Relaxed structures from a DFT study of the reaction Si-O + HF → Si-F + H-O of one molecule with one Si-O bond in organosilicate glass (SiCOH) with one methyl group to three Si (modelled as Si30C10O55H30)

They can include metastable forms, forms that only their symmetry keeps from distorting, and reference structures, such as a clean host or a free molecule. Many lattices were held, and may come from another functional. Learned potentials proposed many of the starting structures, and made any amorphous part.

A cell of the film after the reaction (10 C, 1 F, 31 H, 55 O and 30 Si atoms), relaxed in r2SCAN+rVV10:
127
Lattice="12.0529 -0.1665 0.149 -0.1665 11.8521 0.194 0.1479 0.1981 12.4905" pbc="T T T"
O 10.504 0.094 0.32
O 3.961 8.974 0.392
Si 8.391 5.099 0.53
H 3 3.942 0.626
C 8.305 9.382 0.674
H 9.375 9.598 0.723
Si 2.659 1.53 0.831
O 5.404 6.786 0.782
O 4.215 1.104 0.996
O 7.426 3.863 1.002
H 1.319 3.572 1.066
C 2.365 3.296 1.242
H 7.783 10.211 1.157
H 8.095 8.48 1.25
O 9.251 2.093 1.504
Si 4.554 7.956 1.523
O 6.72 1.375 1.649
Si 10.134 0.767 1.747
H 9.641 6.843 1.695
O 1.773 0.546 1.807
Si 7.761 2.581 1.904
C 8.928 6.071 1.989
H 2.494 6.692 1.96
Si 5.271 0.886 2.172
H 2.602 3.49 2.294
O 5.676 8.697 2.446
H 8.084 6.543 2.503
O 11.437 1.189 2.62
C 3.212 7.256 2.565
H 9.429 5.409 2.704
O 9.07 11.543 2.74
O 5.178 11.191 2.783
Si 0.715 0.592 3.031
H 10.549 8.361 2.966
H 2.673 8.054 3.086
H 3.625 6.579 3.32
O 4.82 1.734 3.471
O 7.734 2.992 3.468
Si 5.76 9.893 3.512
O 0.068 10.963 3.668
H 11.941 7.731 3.857
C 10.976 8.236 3.966
O 7.272 10.12 4.035
Si 8.473 11.194 4.202
O 1.374 1.35 4.3
H 10.307 7.584 4.537
O 8.072 0.677 4.71
F 4.85 9.435 4.729
Si 11.163 9.874 4.762
Si 7.703 2.246 4.9
O 9.696 10.559 5.04
Si 4.879 1.591 5.091
H 7.104 8.032 5.358
O 5.059 0.047 5.507
H 5.724 6.926 5.502
O 6.224 2.385 5.556
O 3.514 2.241 5.664
Si 1.965 1.719 5.777
O 8.821 2.954 5.809
H 7.37 6.334 5.793
H 0.969 3.94 5.939
C 6.698 7.19 5.923
O 11.85 9.758 6.225
H 4.326 11.378 6.288
C 0.956 3.03 6.546
O 1.991 0.368 6.694
H 11.974 2.534 6.803
H 0.023 6.897 6.928
Si 9.139 3.212 7.364
H 1.338 3.27 7.544
O 9.942 4.603 7.478
H 0.933 5.573 7.675
Si 6.589 7.581 7.713
H 3.996 4.292 7.821
Si 11.514 10.041 7.775
O 3.47 10.412 7.822
C 0.196 6.356 7.864
O 10.032 2.002 7.986
O 10.773 11.466 7.956
O 5.344 8.572 8.081
O 7.734 3.232 8.153
O 7.962 8.333 8.184
Si 2.137 11.282 8.159
O 10.581 8.869 8.341
H 3.327 5.837 8.385
O 0.885 10.271 8.406
O 6.419 6.176 8.525
O 8.18 11.802 8.511
Si 9.855 0.494 8.55
Si 10.685 5.471 8.649
H 0.623 7.063 8.581
C 3.838 4.922 8.704
Si 4.666 9.846 8.792
O 5.69 11.086 8.92
Si 9.31 8.175 9.058
O 9.663 6.609 9.199
O 2.554 0.299 9.318
H 3.18 4.381 9.394
Si 5.436 5.327 9.509
Si 6.971 11.759 9.614
Si 7.342 2.947 9.701
O 6.819 1.427 9.883
O 10.946 4.459 9.889
O 6.171 3.979 10.058
O 10.052 0.457 10.159
O 4.039 9.443 10.218
O 9.11 8.884 10.493
O 8.681 3.16 10.591
H 1.333 8.032 10.574
Si 2.001 0.222 10.849
O 0.397 0.324 10.779
O 5.199 6.246 10.832
O 7.388 10.884 10.899
Si 10.138 3.704 11.063
Si 11.071 0.853 11.348
H 2.546 6.948 11.288
O 6.628 8.413 11.267
C 1.999 7.886 11.432
Si 7.892 9.437 11.432
O 11.102 2.467 11.481
Si 3.149 9.315 11.573
O 2.491 1.467 11.746
O 2.295 10.693 11.73
Si 6.266 6.937 11.825
O 7.666 6.131 11.935
O 9.879 4.722 12.288
H 1.37 7.79 12.323

A cell of the film after the gas was taken out (10 C, 30 H, 55 O and 30 Si atoms), relaxed in r2SCAN+rVV10:
125
Lattice="12.0529 -0.1665 0.149 -0.1665 11.8521 0.194 0.1479 0.1981 12.4905" pbc="T T T"
O 10.442 0.07 0.256
O 3.84 9.138 0.529
C 8.362 9.479 0.544
H 2.919 3.975 0.552
H 9.44 9.641 0.59
O 4.252 1.188 0.698
Si 2.667 1.556 0.751
Si 8.772 5.383 0.77
H 7.878 10.341 1.007
O 5.694 7.348 1.133
H 8.117 8.601 1.147
O 6.679 2.116 1.18
C 2.375 3.307 1.229
H 1.309 3.555 1.173
H 10.279 7.278 1.177
O 9.339 2.133 1.425
Si 10.144 0.76 1.685
Si 5.48 1.179 1.721
O 7.989 4.339 1.747
H 2.818 6.366 1.666
Si 4.438 8.207 1.723
O 1.914 0.529 1.791
C 9.758 6.539 1.792
Si 7.947 2.754 1.966
O 5.88 11.525 2.142
H 2.723 3.501 2.249
H 10.509 5.952 2.33
C 3.167 7.079 2.42
O 11.504 1.082 2.506
H 9.152 7.068 2.534
O 9.039 11.602 2.704
H 2.304 7.644 2.783
Si 0.762 0.466 2.929
O 5.006 9.149 2.927
O 4.946 1.73 3.162
H 11.773 7.729 3.167
H 3.58 6.508 3.258
Si 5.742 10.491 3.393
O 7.811 2.4 3.525
O 0.15 10.794 3.458
O 7.232 10.153 3.947
Si 8.625 10.963 4.126
C 11.767 7.909 4.244
O 1.285 1.173 4.28
H 0.702 7.819 4.492
Si 4.971 1.021 4.629
Si 11.387 9.658 4.64
O 9.78 9.946 4.581
O 4.896 11.261 4.559
H 11.033 7.234 4.697
O 8.607 0.336 4.987
Si 7.817 1.758 4.995
O 3.667 1.458 5.433
O 6.281 1.515 5.448
H 6.354 7.753 5.459
H 1.748 3.923 5.638
Si 2.06 1.482 5.674
O 8.555 2.816 5.942
H 6.936 6.157 5.964
H 5.202 6.518 5.999
C 6.198 6.939 6.173
O 11.841 9.984 6.159
C 1.507 3.104 6.323
H 0.422 3.095 6.476
O 1.77 0.323 6.765
H 12.005 6.655 7.042
H 1.98 3.307 7.289
Si 8.964 3.22 7.441
O 9.761 4.625 7.413
H 0.78 5.446 7.647
Si 11.355 10.098 7.69
C 0.083 6.269 7.828
Si 6.366 7.537 7.901
O 3.234 10.285 7.932
O 10.528 11.465 7.912
O 10.416 8.842 8.047
O 9.913 2.054 8.062
O 7.808 8.278 8.09
O 5.21 8.627 8.232
Si 1.956 11.23 8.207
O 8.135 0.074 8.291
O 7.618 3.335 8.327
H 3.683 4.635 8.379
Si 9.673 0.525 8.544
O 0.644 10.292 8.46
Si 10.529 5.468 8.595
H 0.535 6.951 8.554
O 6.246 6.289 8.944
Si 9.198 8.208 8.904
Si 4.5 9.909 8.881
O 5.472 11.205 8.905
H 3.142 6.15 9.121
O 9.572 6.658 9.153
O 2.456 0.271 9.332
C 3.63 5.191 9.322
Si 6.776 11.839 9.602
O 10.727 4.442 9.828
Si 7.206 3 9.862
O 6.66 1.481 9.965
H 3 4.619 10.012
Si 5.326 5.436 9.982
O 9.882 0.435 10.149
O 6.034 4.005 10.288
O 9.068 9.038 10.286
O 3.996 9.55 10.371
O 0.265 0.336 10.672
H 1.344 7.999 10.661
Si 1.86 0.246 10.838
O 8.528 3.189 10.785
O 7.227 10.904 10.829
Si 10.035 3.718 11.088
O 6.701 8.395 11.245
Si 10.951 0.853 11.282
Si 7.89 9.511 11.321
O 11.009 2.464 11.417
O 5.274 6.22 11.417
H 2.552 7.003 11.499
C 1.969 7.928 11.557
O 2.311 1.52 11.714
Si 3.057 9.408 11.686
O 2.129 10.743 11.789
Si 6.401 7.104 12.171
O 9.958 4.768 12.308
O 7.79 6.296 12.343
H 1.3 7.857 12.422

A cell of the film with the gas or its products, at a minimum along the reaction's path (10 C, 1 F, 31 H, 55 O and 30 Si atoms), relaxed in r2SCAN+rVV10:
127
Lattice="11.9512 -0.0943 0.067 -0.0942 12.1278 0.0674 0.0664 0.0679 11.9111" pbc="T T T"
Si 2.744 2.34 0.196
O 2.591 5.854 0.2
Si 9.57 11.73 0.27
O 2.971 10.647 0.42
C 7.85 11.157 0.553
O 8.918 3.53 0.705
Si 8.4 5.077 0.715
O 3.46 1.061 0.891
O 9.714 6.046 0.873
H 7.843 10.125 0.919
O 1.786 3 1.297
O 0.311 6.88 1.262
H 7.334 11.787 1.284
O 11.559 4.308 1.522
Si 2.718 11.795 1.533
O 10.487 11.515 1.607
O 1.116 12.037 1.659
Si 11.038 5.809 1.772
H 6.311 4.767 1.948
O 11.497 1.808 2.148
Si 0.45 3.23 2.142
C 7.218 5.364 2.088
H 6.926 6.419 2.123
Si 11.742 0.221 2.286
H 4.479 2.265 2.918
H 7.659 5.099 3.055
H 9.724 8.604 3.081
H 4.445 10.956 3.083
C 3.381 11.206 3.137
O 10.63 5.981 3.327
H 5.424 0.833 3.35
H 6.165 2.435 3.41
H 11.459 8.499 3.41
H 2.838 10.286 3.385
H 8.681 11.009 3.387
C 5.24 1.878 3.602
H 10.635 10.042 3.56
O 0.866 3.601 3.652
H 5.268 6.332 3.746
C 10.526 8.975 3.727
H 8.126 0.415 3.921
O 11.622 12.022 3.931
H 3.221 11.915 3.954
H 7.067 11.064 4.112
C 8.086 11.465 4.181
O 2.666 5.127 4.786
C 5.119 6.533 4.81
Si 10.548 5.694 4.921
H 4.618 7.502 4.901
Si 1.257 4.378 5.014
O 10.778 2.053 5.157
O 9.605 4.409 5.245
Si 11.41 0.562 5.302
H 6.103 6.608 5.284
Si 4.799 2.171 5.363
O 0.097 5.451 5.376
O 4.856 3.79 5.53
Si 10.197 8.614 5.496
Si 4.096 5.218 5.573
O 9.932 6.999 5.655
O 3.329 1.585 5.785
Si 8.755 11.123 5.868
O 0.852 0.74 6.037
O 8.309 2.238 6.007
Si 9.742 2.976 5.997
O 8.931 9.501 6.076
O 10.24 11.759 6.116
O 1.399 3.326 6.236
O 5.863 1.387 6.307
H 4.407 9.394 6.32
O 11.517 8.991 6.369
Si 1.935 1.827 6.562
Si 7.346 1.29 6.916
O 7.763 11.866 6.94
O 3.776 5.586 7.121
H 4.321 10.919 7.213
C 4.464 9.837 7.319
O 10.279 3.145 7.509
H 5.473 9.669 7.707
Si 0.096 9.2 7.812
O 1.708 9.29 7.776
F 4.289 3.055 8.053
O 1.353 6.048 8.108
H 5.892 6.467 8.112
O 2.041 1.617 8.162
H 7.641 6.25 8.318
O 7.385 1.849 8.422
Si 2.943 6.063 8.396
Si 3.19 9.136 8.433
H 4.84 3.625 8.58
O 11.429 10.403 8.613
O 11.548 7.824 8.74
C 6.708 6.502 8.836
O 3.426 7.559 8.777
O 10.839 5.304 8.901
Si 10.749 3.69 8.95
Si 0.094 6.441 9.06
H 6.801 7.531 9.2
O 0.27 3.235 9.268
H 4.281 1.239 9.445
Si 1.107 1.867 9.459
H 5.564 0.042 9.611
O 11.991 0.577 9.678
O 6.148 3.834 9.663
O 3.233 5.087 9.653
Si 6.546 2.221 9.767
O 3.234 9.896 9.871
C 5.194 1.004 9.99
Si 11.611 11.145 10.03
O 9.693 3.251 10.074
Si 6.468 5.357 10.247
O 0.559 6.424 10.609
O 2.011 1.94 10.787
O 0.881 10.602 10.798
O 10.272 10.994 10.918
H 4.969 0.862 11.048
O 7.538 2.098 11.039
Si 3.723 5.101 11.199
O 7.794 5.411 11.171
O 5.204 5.753 11.222
Si 2.279 9.903 11.172
Si 9.047 2.56 11.38
H 7.347 11.257 11.53
O 3.869 3.566 11.713
O 1.979 8.407 11.689
O 9.871 1.254 11.793
Si 1.393 6.93 11.898

A cell of the film with the gas or its products, at a minimum along the reaction's path (10 C, 1 F, 31 H, 55 O and 30 Si atoms), relaxed in r2SCAN+rVV10:
127
Lattice="11.9512 -0.0943 0.067 -0.0942 12.1278 0.0674 0.0664 0.0679 11.9111" pbc="T T T"
Si 2.826 2.318 0.12
Si 9.483 11.766 0.174
O 2.505 5.689 0.299
O 2.914 10.622 0.257
O 8.674 3.654 0.472
C 7.818 11.049 0.453
Si 8.308 5.236 0.625
O 3.489 1 0.799
O 9.706 6.069 0.82
H 7.888 10.039 0.868
H 7.233 11.666 1.14
O 1.77 2.913 1.162
O 11.541 4.265 1.342
O 0.289 6.85 1.278
Si 2.673 11.75 1.392
O 10.436 11.562 1.488
O 1.075 12.041 1.471
Si 11.013 5.748 1.701
H 6.272 4.929 1.948
Si 0.446 3.215 1.999
O 11.474 1.803 2.078
C 7.216 5.466 2.086
Si 11.726 0.216 2.165
H 6.981 6.526 2.232
H 4.543 2.067 2.839
H 9.884 8.511 2.925
H 7.694 5.097 3
H 4.348 10.856 2.959
C 3.288 11.121 3
H 2.728 10.206 3.229
H 8.785 10.877 3.157
H 5.49 0.656 3.324
O 10.602 5.809 3.257
H 6.213 2.27 3.37
H 11.587 8.312 3.364
C 5.29 1.704 3.55
O 0.888 3.644 3.486
H 10.833 9.893 3.497
C 10.659 8.827 3.632
H 8.209 0.279 3.672
H 7.143 10.927 3.815
H 3.128 11.822 3.824
O 11.685 11.969 3.803
C 8.158 11.327 3.928
H 5.469 6.282 4.033
O 2.7 5.066 4.769
Si 1.271 4.326 4.898
Si 10.534 5.554 4.85
O 10.774 1.924 5.077
C 5.181 6.413 5.079
Si 11.417 0.437 5.196
O 9.601 4.268 5.184
H 4.661 7.372 5.169
Si 4.797 2.009 5.291
O 0.095 5.363 5.309
Si 10.198 8.463 5.374
O 4.822 3.612 5.51
Si 4.092 5.054 5.639
O 9.902 6.864 5.553
Si 8.758 10.961 5.63
O 3.318 1.422 5.685
H 6.088 6.46 5.689
O 8.895 9.347 5.849
Si 9.749 2.842 5.936
O 10.235 11.594 5.939
O 0.825 0.608 6.001
O 8.317 2.091 5.972
O 1.381 3.193 6.046
H 4.297 9.46 6.192
O 5.838 1.273 6.303
O 11.447 8.859 6.329
Si 1.921 1.723 6.441
O 7.72 11.659 6.678
Si 7.357 1.078 6.802
O 3.705 5.191 7.203
C 4.37 9.844 7.215
H 4.197 10.925 7.173
O 10.322 3.035 7.429
H 5.394 9.676 7.564
O 1.648 9.17 7.675
Si 0.039 9.075 7.763
O 2.108 1.661 8.046
O 1.38 5.919 8.168
Si 3.138 9.033 8.303
O 7.442 1.438 8.37
Si 2.982 5.927 8.418
O 3.477 7.461 8.551
O 11.379 10.287 8.565
O 11.531 7.698 8.704
H 6.042 4.96 8.825
Si 10.714 3.57 8.9
O 10.866 5.177 8.905
O 6.184 5.906 8.975
H 4.34 0.566 9.137
F 5.625 3.139 9.089
Si 0.101 6.334 9.074
O 0.191 3.045 9.277
Si 1.202 1.795 9.387
O 0.324 0.467 9.58
Si 6.395 1.8 9.555
H 5.563 11.612 9.671
C 5.189 0.451 9.818
O 3.278 5.096 9.765
O 3.136 9.741 9.772
O 9.545 3.164 9.917
H 7.254 8.637 9.889
Si 11.623 11.018 9.982
H 5.489 8.704 10.117
Si 6.358 6.44 10.499
C 6.419 8.273 10.497
O 2.191 1.979 10.638
O 0.539 6.383 10.631
H 4.806 0.414 10.839
O 0.742 10.271 10.785
O 10.241 11.109 10.804
O 7.268 2.191 10.853
Si 2.231 9.744 11.107
Si 8.795 2.604 11.227
O 7.715 5.83 11.159
Si 3.755 5.094 11.307
H 7.339 11.05 11.418
O 5.126 5.916 11.461
H 6.556 8.641 11.518
O 2.096 8.261 11.722
O 9.576 1.303 11.754
O 3.987 3.55 11.773
Si 1.388 6.833 11.932

A cell of the film after the reaction (10 C, 1 F, 31 H, 55 O and 30 Si atoms), relaxed in r2SCAN+rVV10:
127
Lattice="11.9512 -0.0943 0.067 -0.0942 12.1278 0.0674 0.0664 0.0679 11.9111" pbc="T T T"
Si 2.826 2.316 0.109
Si 9.477 11.757 0.166
O 2.512 5.695 0.289
O 2.917 10.619 0.271
C 7.816 11.034 0.448
O 8.689 3.652 0.46
Si 8.315 5.233 0.611
O 3.486 1.003 0.802
O 9.707 6.074 0.814
H 7.894 10.015 0.838
O 1.748 2.913 1.127
H 7.239 11.634 1.158
O 11.531 4.267 1.346
O 0.294 6.85 1.273
Si 2.667 11.755 1.396
O 10.429 11.557 1.481
O 1.068 12.046 1.458
Si 11.013 5.754 1.698
H 6.281 4.905 1.935
Si 0.44 3.211 1.987
O 11.464 1.802 2.07
C 7.218 5.456 2.07
Si 11.719 0.215 2.154
H 6.971 6.513 2.212
H 4.555 2.128 2.839
H 9.885 8.508 2.93
H 7.703 5.095 2.984
H 4.322 10.852 2.979
C 3.267 11.137 3.015
H 8.772 10.862 3.158
H 5.464 0.68 3.29
O 10.602 5.819 3.255
H 2.69 10.235 3.255
H 6.231 2.272 3.374
H 11.59 8.314 3.359
C 5.293 1.728 3.541
O 0.901 3.63 3.473
H 10.833 9.893 3.495
C 10.663 8.826 3.632
H 8.212 0.27 3.674
H 7.136 10.927 3.828
H 3.118 11.851 3.83
O 11.682 11.965 3.791
C 8.154 11.319 3.932
H 5.529 6.221 4.032
O 2.714 5.051 4.756
Si 10.546 5.554 4.846
Si 1.283 4.314 4.885
O 10.78 1.921 5.069
C 5.194 6.399 5.057
H 4.657 7.353 5.075
Si 11.422 0.433 5.185
O 9.611 4.267 5.178
Si 4.804 2.008 5.288
O 0.109 5.355 5.293
Si 10.211 8.462 5.376
O 4.83 3.607 5.536
Si 4.1 5.052 5.636
O 9.923 6.862 5.56
Si 8.765 10.955 5.632
O 3.327 1.414 5.678
H 6.074 6.489 5.702
Si 9.758 2.841 5.93
O 8.906 9.342 5.854
O 10.242 11.59 5.932
O 0.834 0.6 5.983
O 8.325 2.09 5.968
O 1.39 3.184 6.035
H 4.327 9.412 6.211
O 5.848 1.257 6.284
O 11.462 8.865 6.326
Si 1.927 1.712 6.43
O 7.734 11.657 6.684
Si 7.364 1.074 6.796
O 3.705 5.218 7.193
C 4.388 9.821 7.224
H 4.213 10.901 7.155
O 10.336 3.034 7.42
H 5.408 9.664 7.588
O 1.66 9.167 7.679
Si 0.05 9.078 7.762
O 2.107 1.645 8.035
O 1.379 5.925 8.165
Si 3.147 9.032 8.317
O 7.437 1.444 8.362
Si 2.981 5.929 8.42
O 3.474 7.461 8.588
O 11.395 10.294 8.561
O 11.533 7.703 8.703
H 6.041 4.947 8.811
Si 10.726 3.57 8.891
O 10.867 5.178 8.9
O 6.191 5.892 8.958
H 4.354 0.542 9.134
F 5.606 3.129 9.083
Si 0.101 6.337 9.07
O 0.208 3.054 9.268
Si 1.209 1.794 9.378
O 0.313 0.48 9.586
Si 6.393 1.8 9.55
H 5.582 11.604 9.692
C 5.2 0.443 9.823
O 3.276 5.079 9.756
O 3.142 9.757 9.777
O 9.559 3.153 9.907
H 7.287 8.62 9.884
Si 11.626 11.024 9.982
H 5.519 8.704 10.083
Si 6.366 6.431 10.48
C 6.438 8.263 10.477
O 2.213 1.97 10.619
O 0.539 6.382 10.628
H 4.809 0.417 10.842
O 7.269 2.204 10.842
O 0.748 10.285 10.788
O 10.238 11.101 10.797
O 7.722 5.821 11.144
Si 2.234 9.752 11.111
Si 8.801 2.602 11.215
Si 3.757 5.091 11.297
O 5.131 5.912 11.44
H 7.323 11.056 11.419
H 6.563 8.628 11.501
O 9.566 1.293 11.744
O 2.095 8.264 11.712
O 3.989 3.55 11.775
Si 1.391 6.835 11.925

A cell of the film after the gas was taken out (10 C, 30 H, 55 O and 30 Si atoms), relaxed in r2SCAN+rVV10:
125
Lattice="11.9512 -0.0943 0.067 -0.0942 12.1278 0.0674 0.0664 0.0679 11.9111" pbc="T T T"
O 2.63 5.844 0.139
Si 2.79 2.352 0.22
Si 9.56 11.711 0.316
O 3.012 10.61 0.437
O 8.795 3.571 0.627
C 7.882 11.033 0.611
Si 8.406 5.157 0.652
O 3.51 1.039 0.839
O 9.78 6.03 0.85
H 7.928 9.99 0.941
O 0.376 6.827 1.29
O 1.883 2.998 1.375
H 7.337 11.612 1.362
O 11.588 4.258 1.504
Si 2.79 11.784 1.528
O 10.54 11.508 1.613
O 1.19 12.002 1.699
Si 11.084 5.766 1.764
H 6.322 4.905 1.885
C 7.25 5.466 2.042
O 11.563 1.775 2.127
Si 0.497 3.205 2.146
H 6.994 6.527 2.121
Si 11.806 0.193 2.298
H 7.691 5.146 2.992
H 4.614 11.106 3.043
H 4.27 2.603 3.11
H 9.783 8.577 3.077
C 3.531 11.246 3.118
H 5.289 1.163 3.238
O 10.671 5.937 3.318
H 11.512 8.476 3.437
H 3.088 10.276 3.372
H 8.66 10.934 3.37
H 5.987 2.76 3.512
H 10.678 10.017 3.582
C 5.093 2.144 3.671
O 0.864 3.579 3.666
C 10.571 8.947 3.741
H 8.133 0.355 3.893
H 5.542 5.853 3.875
H 3.316 11.933 3.94
O 11.696 12.014 3.95
H 7.048 11.021 4.095
C 8.073 11.405 4.16
H 4.831 7.24 4.699
O 2.73 5.021 4.818
Si 10.586 5.654 4.91
C 5.277 6.253 4.855
Si 1.281 4.335 5.026
O 10.799 2.006 5.176
O 9.641 4.368 5.219
Si 11.421 0.513 5.324
O 0.138 5.428 5.38
H 6.2 6.376 5.431
Si 4.747 2.128 5.477
Si 10.208 8.572 5.501
O 9.959 6.954 5.645
Si 4.102 5.139 5.702
Si 8.748 11.061 5.843
O 3.308 1.455 5.874
O 8.313 2.19 5.944
Si 9.745 2.939 5.981
O 4.74 3.671 5.987
O 0.813 0.682 6.147
O 8.916 9.44 6.054
O 10.238 11.686 6.079
O 1.4 3.268 6.237
O 5.871 1.284 6.283
O 11.498 8.967 6.408
H 4.487 8.943 6.453
Si 1.909 1.776 6.618
Si 7.37 1.244 6.88
O 7.782 11.819 6.925
H 4.287 10.609 7.021
O 3.709 5.729 7.15
C 4.467 9.577 7.345
O 10.246 3.133 7.502
O 1.689 9.211 7.807
H 5.456 9.537 7.811
Si 0.076 9.16 7.852
O 1.278 5.976 8.15
H 5.873 6.716 8.12
O 2.064 1.693 8.226
H 7.637 6.583 8.285
O 7.43 1.843 8.364
Si 2.862 6.017 8.468
Si 3.152 9.041 8.502
O 11.45 10.379 8.66
C 6.702 6.751 8.832
O 11.498 7.791 8.77
H 5.003 0.619 8.935
Si 10.68 3.661 8.963
O 10.756 5.28 8.958
O 3.288 7.488 8.993
Si 0.028 6.403 9.101
H 4.125 2.09 9.331
O 0.21 3.234 9.287
H 6.745 7.757 9.262
Si 1.087 1.901 9.507
O 6.39 4.005 9.515
O 0.063 0.668 9.627
C 4.961 1.46 9.634
Si 6.543 2.384 9.624
O 3.193 4.941 9.629
O 3.21 9.909 9.874
O 9.621 3.166 10.055
Si 11.622 11.147 10.066
Si 6.531 5.499 10.159
H 4.755 1.048 10.626
O 0.527 6.404 10.639
O 1.964 2.013 10.848
O 0.883 10.62 10.861
O 10.272 11.028 10.936
O 7.416 2.075 10.967
Si 3.758 5.069 11.149
O 7.83 5.615 11.13
O 5.214 5.762 11.116
Si 2.28 9.896 11.196
Si 8.919 2.532 11.363
H 7.374 11.136 11.59
O 3.931 3.562 11.734
O 1.965 8.399 11.696
O 9.724 1.247 11.874
Si 1.417 6.906 11.893

A cell of the film with the gas or its products, at a minimum along the reaction's path (10 C, 1 F, 31 H, 55 O and 30 Si atoms), relaxed in r2SCAN+rVV10:
127
Lattice="11.9512 -0.0943 0.067 -0.0942 12.1278 0.0674 0.0664 0.0679 11.9111" pbc="T T T"
Si 2.799 2.308 0.214
O 2.693 5.813 0.159
Si 9.548 11.664 0.3
O 3.02 10.56 0.434
O 8.896 3.547 0.63
C 7.875 10.973 0.591
Si 8.479 5.124 0.677
O 3.517 0.985 0.812
O 9.836 6.02 0.872
H 7.928 9.928 0.914
O 0.438 6.817 1.288
H 7.33 11.543 1.348
O 1.908 2.944 1.386
O 11.651 4.252 1.504
Si 2.768 11.745 1.507
O 10.507 11.502 1.617
O 1.163 11.98 1.624
Si 11.149 5.758 1.776
H 6.385 4.845 1.883
O 11.56 1.762 2.105
C 7.307 5.411 2.055
H 7.042 6.47 2.137
Si 0.521 3.174 2.151
Si 11.799 0.177 2.272
H 7.733 5.09 3.012
H 4.329 2.471 3.096
H 9.789 8.542 3.101
H 4.53 11.036 3.079
C 3.452 11.216 3.124
H 5.348 1.035 3.274
O 10.754 5.93 3.331
H 2.969 10.268 3.385
H 8.575 10.818 3.397
H 6.037 2.64 3.529
H 11.52 8.475 3.453
H 10.654 9.996 3.619
C 5.141 2.025 3.682
O 0.883 3.529 3.676
H 5.43 5.826 3.77
C 10.571 8.922 3.766
H 8.056 0.247 3.911
H 3.242 11.925 3.929
O 11.737 11.993 3.921
H 6.99 10.908 4.181
C 8.014 11.302 4.198
H 4.89 7.189 4.747
O 2.726 4.993 4.839
C 5.29 6.171 4.797
Si 10.609 5.601 4.912
Si 1.295 4.274 5.046
O 9.665 4.301 5.137
O 10.831 1.961 5.176
Si 11.44 0.465 5.303
H 6.265 6.193 5.293
O 0.141 5.347 5.423
Si 4.767 2.044 5.481
Si 10.221 8.514 5.523
O 9.977 6.896 5.65
Si 4.126 5.079 5.685
O 3.336 1.352 5.88
O 8.353 2.093 5.905
Si 9.752 2.901 5.949
Si 8.755 10.996 5.862
O 4.716 3.591 5.963
O 10.252 11.622 6.028
O 0.828 0.609 6.138
O 8.936 9.38 6.097
O 1.447 3.189 6.237
O 5.898 1.233 6.314
O 11.518 8.893 6.427
H 4.483 8.983 6.4
Si 1.934 1.69 6.613
Si 7.41 1.198 6.878
F 7.446 4.639 6.977
H 4.31 10.635 7.012
O 7.821 11.773 6.963
O 3.789 5.676 7.149
C 4.489 9.595 7.307
O 10.251 3.12 7.468
H 5.489 9.535 7.749
H 7.051 4.42 7.819
O 1.722 9.208 7.801
Si 0.109 9.123 7.862
O 1.348 5.943 8.149
O 2.083 1.599 8.224
H 5.944 6.841 8.198
O 7.476 1.836 8.355
Si 2.936 5.997 8.454
H 7.693 6.885 8.475
Si 3.193 9.037 8.475
O 11.456 10.341 8.653
O 11.578 7.757 8.812
H 4.978 0.768 8.855
Si 10.711 3.633 8.923
O 10.816 5.249 8.94
O 3.353 7.48 8.948
C 6.716 6.9 8.97
Si 0.096 6.356 9.105
O 0.236 3.18 9.232
H 4.147 2.248 9.315
O 6.514 4.09 9.369
Si 1.101 1.847 9.493
H 6.609 7.858 9.491
O 0.068 0.625 9.648
C 4.969 1.585 9.584
Si 6.588 2.439 9.58
O 3.275 4.941 9.634
O 3.258 9.891 9.859
O 9.66 3.144 10.03
Si 11.636 11.098 10.065
Si 6.598 5.538 10.188
H 4.769 1.147 10.565
O 0.59 6.318 10.646
O 1.973 1.996 10.836
O 0.91 10.562 10.833
O 10.294 10.966 10.947
O 7.407 2.191 10.96
O 7.9 5.572 11.148
Si 3.806 5.026 11.167
O 5.286 5.671 11.162
Si 2.314 9.855 11.171
Si 8.95 2.532 11.343
O 2.018 8.347 11.644
H 7.362 11.076 11.573
O 3.948 3.513 11.735
O 9.677 1.191 11.818
Si 1.471 6.862 11.888
